Relaxed structures from a DFT study of the Σ89 (13 3 0)[001] symmetric tilt grain boundary in bcc W

They can include metastable forms and reference structures, such as a clean host or a free molecule. Learned potentials proposed many of the starting structures, and made any amorphous part.

One form of the boundary (W142), relaxed in r2SCAN:
142
Lattice="3.169 0 0 -1.5845 21.1398 0 0 0 34.3166" pbc="T T T"
W 0.869 14.038 0.032
W 2.458 5.916 0.442
W -0.722 19.013 0.541
W 0.873 10.917 0.789
W 2.45 2.853 1.145
W -0.721 15.942 1.217
W 0.875 7.805 1.603
W 0.859 20.911 1.775
W -0.715 12.835 1.914
W 0.877 4.736 2.381
W 0.858 17.829 2.443
W -0.708 9.704 2.72
W 0.86 1.681 3.034
W 0.86 14.762 3.098
W 2.472 6.606 3.543
W -0.727 19.703 3.622
W 0.874 11.616 3.767
W 2.451 3.577 4.316
W -0.736 16.651 4.342
W 0.896 8.511 4.663
W 2.439 0.491 4.839
W -0.719 13.586 4.892
W 0.925 5.429 5.587
W 0.855 18.47 5.587
W -0.698 10.393 5.746
W 0.834 2.418 6.217
W 0.828 15.517 6.231
W 2.557 7.364 6.576
W 0.885 12.317 6.604
W -0.726 20.334 6.571
W 2.377 1.031 7.86
W 2.377 4.241 7.86
W 0.792 9.35 7.86
W -0.792 14.162 7.86
W -0.792 17.351 7.86
W 2.196 7.364 9.144
W 0.699 12.317 9.116
W -0.858 20.334 9.149
W 0.75 2.418 9.503
W 0.757 15.517 9.489
W 2.283 10.393 9.974
W 0.659 5.429 10.133
W 0.73 18.47 10.133
W -0.865 13.586 10.828
W 2.314 0.491 10.882
W 0.689 8.511 11.057
W 2.303 3.577 11.404
W -0.848 16.651 11.378
W 0.711 11.616 11.953
W -0.857 19.703 12.099
W 2.282 6.606 12.178
W 0.725 14.762 12.622
W 0.725 1.681 12.686
W 2.292 9.704 13
W 0.708 4.736 13.339
W 0.726 17.829 13.277
W -0.869 12.835 13.806
W 0.725 20.911 13.945
W 0.709 7.805 14.117
W -0.863 15.942 14.503
W 2.303 2.853 14.575
W 0.712 10.917 14.931
W -0.862 19.013 15.18
W 2.295 5.916 15.278
W 0.716 14.038 15.688
W 0.722 0.952 15.816
W 2.296 9.009 16.04
W 0.719 17.117 16.4
W 0.719 4.023 16.479
W -0.873 12.131 16.839
W 0.722 20.188 17.062
W 0.716 7.102 17.19
W -0.874 15.224 17.6
W 2.307 2.127 17.699
W 0.712 10.223 17.947
W -0.866 18.286 18.303
W 2.306 5.198 18.375
W 0.709 13.335 18.761
W 0.725 0.228 18.934
W 2.3 8.305 19.072
W 0.708 16.404 19.54
W 0.726 3.311 19.601
W 2.292 11.435 19.879
W 0.725 19.458 20.192
W 0.725 6.378 20.256
W -0.887 14.533 20.701
W 2.312 1.437 20.78
W 0.711 9.524 20.925
W 2.321 4.489 21.5
W -0.866 17.563 21.474
W 0.689 12.629 21.821
W -0.855 20.649 21.997
W 2.304 7.554 22.051
W 0.73 2.669 22.746
W 0.659 15.711 22.745
W 2.283 10.746 22.904
W 0.757 5.623 23.389
W 0.75 18.722 23.375
W 2.311 0.805 23.729
W -0.973 13.776 23.734
W 0.699 8.823 23.762
W 2.377 3.789 25.018
W 2.377 6.978 25.018
W 0.792 11.79 25.018
W -0.792 16.898 25.018
W -0.792 20.109 25.018
W 2.443 0.805 26.307
W 0.885 8.823 26.274
W -0.612 13.776 26.302
W 0.828 5.623 26.648
W 0.834 18.722 26.662
W -0.698 10.746 27.132
W 0.855 2.669 27.291
W 0.925 15.711 27.292
W 2.45 7.554 27.986
W -0.729 20.649 28.04
W 0.896 12.629 28.216
W 2.433 4.489 28.537
W -0.718 17.563 28.562
W 0.874 9.524 29.111
W 2.442 1.437 29.257
W -0.697 14.533 29.336
W 0.86 6.378 29.78
W 0.86 19.458 29.844
W -0.708 11.435 30.158
W 0.858 3.311 30.436
W 0.877 16.404 30.497
W 2.454 8.305 30.964
W 0.859 0.228 31.103
W 0.875 13.335 31.275
W 2.448 5.198 31.662
W -0.719 18.286 31.733
W 0.873 10.223 32.089
W 2.447 2.127 32.338
W -0.711 15.224 32.437
W 0.869 7.102 32.847
W 0.862 20.188 32.975
W -0.712 12.131 33.198
W 0.866 4.023 33.558
W 0.866 17.117 33.637
W 2.457 9.009 33.997
W 0.862 0.952 34.22

One form of the boundary (W142), relaxed in r2SCAN:
142
Lattice="3.169 0 0 -1.5845 21.1398 0 0 0 34.3197" pbc="T T T"
W 1.584 1.768 0.091
W 1.584 14.851 0.291
W 0 6.767 0.614
W 0 19.839 0.771
W 1.584 11.766 1.07
W 0 3.665 1.298
W 0 16.754 1.46
W 1.584 8.666 1.797
W 0 0.588 1.996
W 0 13.66 2.232
W 1.584 5.565 2.5
W 1.584 18.673 2.665
W 0 10.566 2.972
W 1.584 2.463 3.178
W 1.584 15.546 3.337
W 0 7.464 3.698
W 0 20.57 3.904
W 1.584 12.468 4.171
W 0 4.361 4.357
W 0 17.511 4.485
W 1.584 9.348 4.847
W 0 1.261 5.152
W 0 14.342 5.339
W 1.584 6.242 5.586
W 1.584 19.486 5.822
W 0 11.299 6.026
W 1.584 3.117 6.184
W 1.584 16.29 6.222
W 0 8.038 6.824
W 0 5.046 7.43
W 1.584 0.26 7.548
W 1.584 13.228 7.485
W 0 18.176 7.474
W 1.584 9.928 7.732
W 1.584 3.333 8.782
W 1.584 16.376 8.765
W 1.584 6.63 9.05
W 0 11.589 9.09
W 1.584 19.582 9.11
W 0 14.516 9.712
W 0 1.451 9.758
W 1.584 9.629 10.289
W 0 4.665 10.519
W 0 17.691 10.48
W 1.584 12.712 10.941
W 0 20.77 10.999
W 0 7.694 11.229
W 1.584 2.717 11.729
W 1.584 15.768 11.671
W 0 10.801 12.124
W 1.584 18.895 12.275
W 1.584 5.817 12.396
W 0 13.89 12.822
W 0 0.835 12.905
W 1.584 8.874 13.24
W 0 16.988 13.509
W 0 3.919 13.612
W 1.584 11.982 13.995
W 0 20.089 14.144
W 0 6.993 14.353
W 1.584 15.083 14.708
W 1.584 2.025 14.819
W 0 10.077 15.155
W 1.584 18.187 15.37
W 1.584 5.101 15.524
W 0 13.18 15.888
W 0 0.129 16.035
W 1.584 8.178 16.301
W 0 16.282 16.583
W 0 3.204 16.724
W 1.584 11.271 17.056
W 0 19.372 17.251
W 0 6.289 17.451
W 1.584 14.373 17.774
W 1.584 1.301 17.931
W 0 9.374 18.23
W 1.584 17.475 18.458
W 1.584 4.386 18.62
W 0 12.473 18.957
W 1.584 20.552 19.156
W 1.584 7.48 19.392
W 0 15.575 19.66
W 0 2.467 19.825
W 1.584 10.573 20.132
W 0 18.677 20.337
W 0 5.593 20.497
W 1.584 13.675 20.857
W 1.584 0.57 21.064
W 0 8.672 21.331
W 1.584 16.779 21.517
W 1.584 3.629 21.645
W 0 11.792 22.006
W 1.584 19.878 22.312
W 1.584 6.798 22.499
W 0 14.897 22.746
W 0 1.654 22.982
W 1.584 9.841 23.186
W 0 18.023 23.344
W 0 4.85 23.382
W 1.584 13.102 23.984
W 1.584 2.964 24.634
W 0 7.912 24.645
W 1.584 16.094 24.59
W 0 20.88 24.708
W 0 11.211 24.892
W 0 4.764 25.925
W 0 17.807 25.942
W 1.584 9.551 26.25
W 0 14.51 26.21
W 0 1.558 26.27
W 1.584 6.624 26.872
W 1.584 19.688 26.918
W 0 11.51 27.449
W 1.584 3.449 27.64
W 1.584 16.475 27.679
W 0 8.428 28.1
W 1.584 0.37 28.159
W 1.584 13.446 28.389
W 0 5.372 28.831
W 0 18.422 28.889
W 1.584 10.339 29.284
W 0 2.245 29.434
W 0 15.322 29.555
W 1.584 7.25 29.982
W 1.584 20.305 30.065
W 0 12.266 30.4
W 1.584 4.151 30.669
W 1.584 17.221 30.772
W 0 9.158 31.154
W 1.584 1.05 31.304
W 1.584 14.147 31.512
W 0 6.057 31.868
W 0 19.115 31.979
W 1.584 11.063 32.315
W 0 2.953 32.53
W 0 16.038 32.684
W 1.584 7.96 33.048
W 1.584 21.01 33.195
W 0 12.962 33.461
W 1.584 4.858 33.743
W 1.584 17.936 33.884
W 0 9.869 34.215

One form of the boundary (W146), relaxed in r2SCAN:
146
Lattice="3.169 0 0 -1.5845 21.1398 0 0 0 35.2669" pbc="T T T"
W 0.792 14.018 0.115
W 2.377 5.944 0.406
W -0.792 18.999 0.439
W 0.792 10.927 0.888
W 2.377 2.863 1.029
W -0.792 15.911 1.246
W 0.792 7.839 1.628
W 0.792 20.915 1.635
W -0.792 12.829 2.044
W 0.792 4.751 2.284
W 0.792 17.801 2.337
W 2.377 9.73 2.824
W 0.792 1.688 2.875
W 0.792 14.739 3.208
W 2.377 6.63 3.518
W -0.792 19.73 3.459
W 0.792 11.63 3.938
W 2.377 3.546 4.19
W -0.792 16.621 4.336
W 2.377 0.511 4.699
W 0.792 8.52 4.75
W -0.792 13.613 5.091
W 0.792 18.529 5.261
W 0.792 5.397 5.386
W 2.377 10.385 5.939
W 0.792 2.307 6.08
W -0.792 20.459 6.435
W 0.792 15.622 6.517
W 2.377 7.311 6.606
W 0.792 12.332 6.824
W 2.377 4.014 7.382
W 0.792 18.858 7.812
W 2.377 0.958 7.978
W 0.792 9.226 8.078
W -0.792 14.094 8.141
W 0.792 5.924 8.298
W -0.792 17.04 8.75
W 0.792 12.225 9.402
W -0.792 20.364 9.46
W 0.792 2.489 9.662
W 2.377 7.52 9.708
W 0.792 15.307 9.995
W 2.377 10.391 10.411
W 0.792 18.445 10.675
W 0.792 5.518 10.878
W 2.377 0.537 11.151
W -0.792 13.472 11.225
W 0.792 8.578 11.61
W 2.377 3.571 11.836
W -0.792 16.578 11.849
W 0.792 11.598 12.391
W -0.792 19.725 12.466
W 2.377 6.66 12.753
W 0.792 1.696 13.047
W 0.792 14.693 13.074
W 2.377 9.729 13.529
W 0.792 17.804 13.706
W 0.792 4.744 13.864
W -0.792 12.807 14.275
W 0.792 20.922 14.294
W 0.792 7.832 14.672
W -0.792 15.903 14.935
W 2.377 2.856 14.982
W 0.792 10.915 15.447
W -0.792 19.008 15.552
W 2.377 5.934 15.804
W 0.792 0.961 16.184
W 0.792 14.003 16.156
W 2.377 9.019 16.602
W 0.792 17.092 16.796
W 0.792 4.042 16.932
W -0.792 12.11 17.356
W 0.792 20.184 17.405
W 0.792 7.122 17.748
W -0.792 15.196 18.04
W 2.377 2.14 18.073
W 0.792 10.212 18.522
W -0.792 18.277 18.663
W 2.377 5.229 18.88
W 0.792 0.225 19.268
W 0.792 13.301 19.262
W 2.377 8.311 19.678
W 0.792 16.389 19.918
W 0.792 3.339 19.971
W -0.792 11.41 20.457
W 0.792 19.452 20.509
W 0.792 6.4 20.842
W 2.377 1.41 21.092
W -0.792 14.51 21.151
W 0.792 9.51 21.572
W -0.792 17.593 21.823
W 2.377 4.519 21.969
W -0.792 20.629 22.332
W 0.792 12.62 22.384
W 2.377 7.527 22.725
W 0.792 2.611 22.895
W 0.792 15.743 23.019
W -0.792 10.755 23.573
W 0.792 18.833 23.713
W 2.377 0.681 24.069
W 0.792 5.517 24.15
W -0.792 13.829 24.24
W 0.792 8.808 24.458
W -0.792 17.126 25.016
W 0.792 2.282 25.446
W -0.792 20.182 25.611
W 0.792 11.914 25.711
W 2.377 7.046 25.775
W 0.792 15.216 25.932
W 2.377 4.1 26.383
W 0.792 8.915 27.036
W 2.377 0.775 27.093
W -0.792 13.62 27.341
W 0.792 18.65 27.295
W 0.792 5.832 27.628
W -0.792 10.749 28.045
W 0.792 2.695 28.308
W 0.792 15.622 28.512
W -0.792 20.603 28.784
W 2.377 7.668 28.859
W 0.792 12.562 29.244
W 2.377 4.562 29.483
W -0.792 17.568 29.469
W 0.792 9.541 30.024
W 2.377 1.414 30.099
W -0.792 14.48 30.386
W 0.792 6.447 30.707
W 0.792 19.444 30.68
W -0.792 11.411 31.163
W 0.792 3.336 31.34
W 0.792 16.396 31.498
W 0.792 0.218 31.928
W 2.377 8.333 31.908
W 0.792 13.308 32.305
W 2.377 5.237 32.569
W -0.792 18.284 32.616
W 0.792 10.225 33.081
W 2.377 2.132 33.185
W -0.792 15.206 33.437
W 0.792 7.137 33.789
W 0.792 20.179 33.817
W -0.792 12.121 34.236
W 0.792 4.047 34.429
W 0.792 17.098 34.565
W 0.792 0.956 35.039
W 2.377 9.03 34.99

The cleaved cell (W142), relaxed in r2SCAN:
142
Lattice="3.169 0 0 -1.5845 21.1398 0 0 0 47.3197" pbc="T T F"
W 1.585 16.423 6.979
W 1.585 3.36 7.194
W 0 11.457 7.447
W 1.585 19.564 7.665
W 1.585 6.522 7.899
W 0 14.642 7.967
W 0 1.594 8.186
W 1.585 9.659 8.429
W 0 17.705 8.65
W 0 4.652 8.874
W 1.585 12.703 9.127
W 0 20.773 9.347
W 0 7.717 9.593
W 1.585 15.771 9.88
W 1.585 2.71 10.102
W 0 10.79 10.352
W 1.585 18.872 10.61
W 1.585 5.814 10.84
W 0 13.873 11.053
W 0 0.818 11.278
W 1.585 8.896 11.518
W 0 16.975 11.749
W 0 3.915 11.976
W 1.585 11.986 12.234
W 0 20.067 12.462
W 0 7.008 12.701
W 1.585 15.075 12.95
W 1.585 2.014 13.177
W 0 10.095 13.428
W 1.585 18.163 13.665
W 1.585 5.104 13.893
W 0 13.179 14.137
W 0 0.111 14.364
W 1.585 8.198 14.608
W 0 16.27 14.84
W 0 3.2 15.063
W 1.585 11.285 15.323
W 0 19.356 15.549
W 0 6.301 15.778
W 1.585 14.37 16.035
W 1.585 1.291 16.258
W 0 9.389 16.519
W 1.585 17.46 16.74
W 1.585 4.391 16.953
W 0 12.481 17.224
W 1.585 20.538 17.467
W 1.585 7.494 17.702
W 0 15.569 17.932
W 0 2.46 18.147
W 1.585 10.582 18.417
W 0 18.664 18.629
W 0 5.601 18.813
W 1.585 13.676 19.13
W 1.585 0.56 19.374
W 0 8.681 19.625
W 1.585 16.768 19.801
W 1.585 3.626 19.96
W 0 11.796 20.286
W 1.585 19.866 20.615
W 1.585 6.808 20.81
W 0 14.894 21.025
W 0 1.645 21.291
W 1.585 9.854 21.479
W 0 18.01 21.632
W 0 4.852 21.69
W 1.585 13.1 22.26
W 1.585 2.956 22.936
W 0 7.924 22.929
W 1.585 16.083 22.879
W 0 20.871 23.01
W 0 11.221 23.184
W 0 4.765 24.225
W 0 17.802 24.231
W 1.585 9.555 24.54
W 0 14.506 24.506
W 0 1.556 24.574
W 1.585 6.626 25.165
W 1.585 19.683 25.211
W 0 11.515 25.744
W 1.585 3.448 25.937
W 1.585 16.474 25.97
W 0 8.43 26.389
W 1.585 0.367 26.456
W 1.585 13.449 26.678
W 0 5.372 27.124
W 0 18.421 27.181
W 1.585 10.339 27.573
W 0 2.245 27.732
W 0 15.325 27.85
W 1.585 7.25 28.273
W 1.585 20.306 28.36
W 0 12.272 28.691
W 1.585 4.151 28.962
W 1.585 17.223 29.065
W 0 9.16 29.441
W 1.585 1.052 29.601
W 1.585 14.154 29.803
W 0 6.061 30.161
W 0 19.118 30.272
W 1.585 11.067 30.596
W 0 2.956 30.824
W 0 16.043 30.979
W 1.585 7.961 31.333
W 1.585 21.008 31.486
W 0 12.972 31.747
W 1.585 4.862 32.034
W 1.585 17.933 32.185
W 0 9.876 32.5
W 1.585 1.769 32.706
W 1.585 14.858 32.91
W 0 6.771 33.221
W 0 19.826 33.375
W 1.585 11.769 33.65
W 0 3.674 33.906
W 0 16.753 34.087
W 1.585 8.672 34.392
W 0 0.584 34.59
W 0 13.674 34.827
W 1.585 5.573 35.109
W 1.585 18.642 35.294
W 0 10.58 35.574
W 1.585 2.475 35.797
W 1.585 15.557 36
W 0 7.469 36.289
W 0 20.536 36.446
W 1.585 12.477 36.695
W 0 4.374 36.978
W 0 17.443 37.175
W 1.585 9.372 37.448
W 0 1.296 37.709
W 0 14.377 37.939
W 1.585 6.294 38.211
W 1.585 19.375 38.406
W 0 11.314 38.666
W 1.585 3.237 38.891
W 1.585 16.327 39.096
W 1.585 0.098 39.397
W 0 8.248 39.364
W 1.585 13.184 39.635
W 0 5.034 39.878
W 0 18.093 40.09
W 1.585 10.033 40.341

The cleaved cell (W142), relaxed in r2SCAN:
142
Lattice="3.169 0 0 -1.5845 21.1398 0 0 0 47.3197" pbc="T T F"
W 0.012 18.331 6.758
W 0.012 5.283 6.982
W 1.596 0.364 7.441
W 0.012 8.349 7.657
W 1.596 16.565 7.789
W 1.596 3.499 7.975
W 0.012 11.513 8.369
W 1.596 19.614 8.423
W 1.596 6.546 8.68
W 0.012 14.629 8.907
W 0.012 1.546 9.129
W 1.596 9.631 9.353
W 0.012 17.685 9.666
W 0.012 4.616 9.89
W 1.596 12.701 10.059
W 0.012 20.781 10.384
W 0.012 7.715 10.626
W 1.596 15.775 10.8
W 1.596 2.719 11.065
W 0.012 10.81 11.316
W 1.596 18.882 11.531
W 1.596 5.82 11.769
W 0.012 13.889 11.995
W 0.012 0.834 12.243
W 1.596 8.92 12.467
W 0.012 16.975 12.714
W 0.012 3.923 12.96
W 1.596 12.003 13.18
W 0.012 20.065 13.438
W 0.012 7.014 13.678
W 1.596 15.088 13.895
W 1.596 2.016 14.14
W 0.012 10.108 14.388
W 1.596 18.173 14.611
W 1.596 5.11 14.846
W 0.012 13.19 15.086
W 0.012 0.12 15.33
W 1.596 8.205 15.562
W 0.012 16.27 15.797
W 0.012 3.208 16.035
W 1.596 11.295 16.277
W 0.012 19.354 16.514
W 0.012 6.309 16.744
W 1.596 14.381 16.987
W 1.596 1.293 17.223
W 0.012 9.397 17.48
W 1.596 17.468 17.696
W 1.596 4.392 17.914
W 0.012 12.485 18.178
W 1.596 20.544 18.431
W 1.596 7.5 18.654
W 0.012 15.57 18.886
W 0.012 2.467 19.111
W 1.596 10.591 19.369
W 0.012 18.663 19.59
W 0.012 5.606 19.777
W 1.596 13.683 20.085
W 1.596 0.56 20.339
W 0.012 8.689 20.585
W 1.596 16.775 20.756
W 1.596 3.631 20.922
W 0.012 11.802 21.242
W 1.596 19.87 21.579
W 1.596 6.814 21.76
W 0.012 14.895 21.978
W 0.012 1.654 22.248
W 1.596 9.86 22.43
W 0.012 18.005 22.588
W 0.012 4.866 22.65
W 1.596 13.106 23.215
W 1.596 16.085 23.835
W 1.596 2.964 23.894
W 0.012 7.928 23.897
W 0.012 20.886 23.959
W 0.012 11.227 24.14
W 0.012 4.767 25.183
W 0.012 17.803 25.188
W 0.012 1.562 25.527
W 1.596 9.561 25.492
W 0.012 14.504 25.453
W 1.596 6.633 26.114
W 1.596 19.691 26.162
W 0.012 11.516 26.698
W 1.596 3.452 26.897
W 1.596 16.48 26.921
W 0.012 8.432 27.345
W 1.596 0.374 27.411
W 1.596 13.452 27.631
W 0.012 5.377 28.083
W 0.012 18.43 28.135
W 1.596 10.345 28.528
W 0.012 2.249 28.687
W 0.012 15.331 28.803
W 1.596 7.255 29.224
W 1.596 20.312 29.314
W 0.012 12.275 29.64
W 1.596 4.159 29.924
W 1.596 17.232 30.012
W 0.012 9.163 30.398
W 1.596 1.061 30.559
W 1.596 14.159 30.75
W 0.012 6.062 31.118
W 0.012 19.128 31.226
W 1.596 11.073 31.55
W 0.012 2.96 31.785
W 0.012 16.052 31.936
W 1.596 7.972 32.289
W -1.573 21.017 32.447
W 0.012 12.973 32.694
W 1.596 4.869 32.993
W 1.596 17.943 33.121
W 0.012 9.876 33.451
W 1.596 1.778 33.661
W 1.596 14.862 33.842
W 0.012 6.775 34.176
W 0.012 19.837 34.339
W 1.596 11.775 34.604
W 0.012 3.677 34.875
W 0.012 16.765 35.051
W 1.596 8.679 35.355
W 0.012 0.584 35.555
W 0.012 13.678 35.77
W 1.596 5.57 36.071
W 1.596 18.653 36.211
W 0.012 10.572 36.511
W 1.596 2.48 36.743
W 1.596 15.567 36.902
W 0.012 7.483 37.23
W 0.012 20.543 37.465
W 1.596 12.477 37.662
W 0.012 4.401 37.984
W 0.012 17.482 38.176
W 1.596 9.413 38.453
W 0.012 1.351 38.654
W 0.012 14.409 38.853
W 1.596 6.357 39.143
W 1.596 19.352 39.161
W 1.596 3.134 39.648
W 0.012 11.37 39.584
W 1.596 16.2 39.885
W 0.012 8.162 40.118
W 1.596 13.174 40.562
